Relaxed structures from a DFT study of the aqueous half-reaction [CrO2F(OH)] + 2 H2O + 3 H⁺ + 3 e⁻ ⇌ [CrF(OH)2(H2O)3]

They can include metastable forms and fragments. Learned potentials proposed many of the starting structures.

A dissolved species (1 Cr, 1 F, 8 H and 5 O atoms, quartet), relaxed in B3LYP-D4 in a continuum of water:
15
pbc="F F F"
Cr -0.096 0.128 0.022
F -1.842 0.212 0.787
O -0.859 -1.076 -1.486
O 1.691 -0.146 -0.612
O -0.318 1.718 -0.99
O 0.611 1.145 1.687
O 0.211 -1.649 1.155
H 1.975 0.536 -1.237
H -0.256 -1.16 -2.243
H 0.904 -2.233 0.803
H 1.459 1.596 1.534
H -1.206 2.081 -0.851
H -1.704 -0.77 -1.855
H 0.006 1.826 2.025
H -0.575 -2.21 1.262

A dissolved species (1 Cr, 1 F, 8 H and 5 O atoms, quartet), relaxed in B3LYP-D4 in a continuum of water:
15
pbc="F F F"
Cr -0.111 0.211 -0.025
F -1.85 0.205 0.759
O -0.859 -0.956 -1.571
O 1.677 0.016 -0.685
O -0.4 1.815 -1
O 0.584 1.234 1.641
O 0.272 -1.568 1.077
H 1.907 0.686 -1.344
H -1.578 -1.561 -1.32
H 0.915 -2.173 0.671
H 1.456 1.637 1.495
H -1.317 2.111 -0.894
H -0.189 -1.507 -2.01
H 0.006 1.958 1.936
H -0.513 -2.108 1.271

A dissolved species (1 Cr, 1 F, 8 H and 5 O atoms, quartet), relaxed in B3LYP-D4 in a continuum of water:
15
pbc="F F F"
Cr -0.207 0.216 0
F -1.908 0.239 0.868
O -1.019 -1.041 -1.44
O 1.55 -0.05 -0.712
O -0.631 1.766 -1.011
O 0.564 1.333 1.568
O 0.201 -1.497 1.199
H 1.819 0.584 -1.392
H -1.809 -1.527 -1.149
H 0.834 -2.127 0.816
H 1.464 1.658 1.395
H 0.091 2.056 -1.587
H -0.404 -1.711 -1.784
H 0.039 2.12 1.794
H -0.583 -2.019 1.435

A dissolved species (1 Cr, 1 F, 8 H and 5 O atoms, quartet), relaxed in B3LYP-D4 in a continuum of water:
15
pbc="F F F"
Cr -0.114 0.276 -0.26
F -0.749 1.398 -1.618
O 1.61 -0.004 -1.093
O 0.641 1.914 0.757
O -0.863 -1.375 -1.257
O -1.735 0.376 0.792
O 0.608 -0.952 1.272
H -0.069 -1.45 1.76
H -2.415 0.919 0.368
H -0.191 -2.016 -1.542
H 1.684 0.452 -1.943
H 1.603 1.892 0.894
H -1.531 -1.88 -0.762
H 0.245 2.054 1.633
H 1.277 -1.603 1

A dissolved species with 12 outer waters (1 Cr, 1 F, 32 H and 17 O atoms, quartet), relaxed in B3LYP-D4 in a continuum of water:
51
pbc="F F F"
Cr 0.129 -0.718 0.179
F -1.312 -1.048 1.403
O -0.948 -1.792 -1.267
O 1.595 -0.505 -1.095
O -0.609 0.968 -0.429
O 1.178 0.135 1.675
O 0.918 -2.541 0.765
H 1.536 0.352 -1.541
H -0.316 -2.177 -1.925
H 1.732 -2.863 0.288
H 1.988 0.647 1.396
H -1.249 1.383 0.183
H -1.542 -1.185 -1.778
H 0.677 0.75 2.292
H 0.245 -3.261 0.671
O 3.279 1.608 0.879
H 3.74 0.926 0.349
H 2.703 2.101 0.249
O 3.077 -3.418 -0.61
H 2.619 -3.336 -1.471
H 3.627 -2.606 -0.559
O 4.124 -0.769 -0.496
H 4.633 -0.597 -1.303
H 3.156 -0.657 -0.759
O -0.433 3.93 1.518
H 0.203 3.689 0.809
H -1.278 3.516 1.232
O -1.212 -4.176 0.269
H -1.429 -3.489 -0.393
H -1.046 -4.979 -0.247
O 1.265 -2.572 -2.665
H 1.38 -2.41 -3.613
H 1.497 -1.712 -2.199
O 1.235 2.861 -0.495
H 0.541 2.134 -0.55
H 1.247 3.288 -1.364
O -0.065 1.823 3.302
H -0.973 1.452 3.36
H -0.159 2.626 2.734
O -2.726 2.458 0.989
H -2.843 1.818 1.725
H -3.364 2.197 0.285
O -2.281 0.324 -2.32
H -1.597 0.702 -1.679
H -2.014 0.611 -3.206
O -2.534 0.581 3.005
H -3.154 0.142 3.605
H -2.129 -0.127 2.437
O -4.358 1.692 -1.125
H -5.056 1.065 -0.88
H -3.697 1.158 -1.629
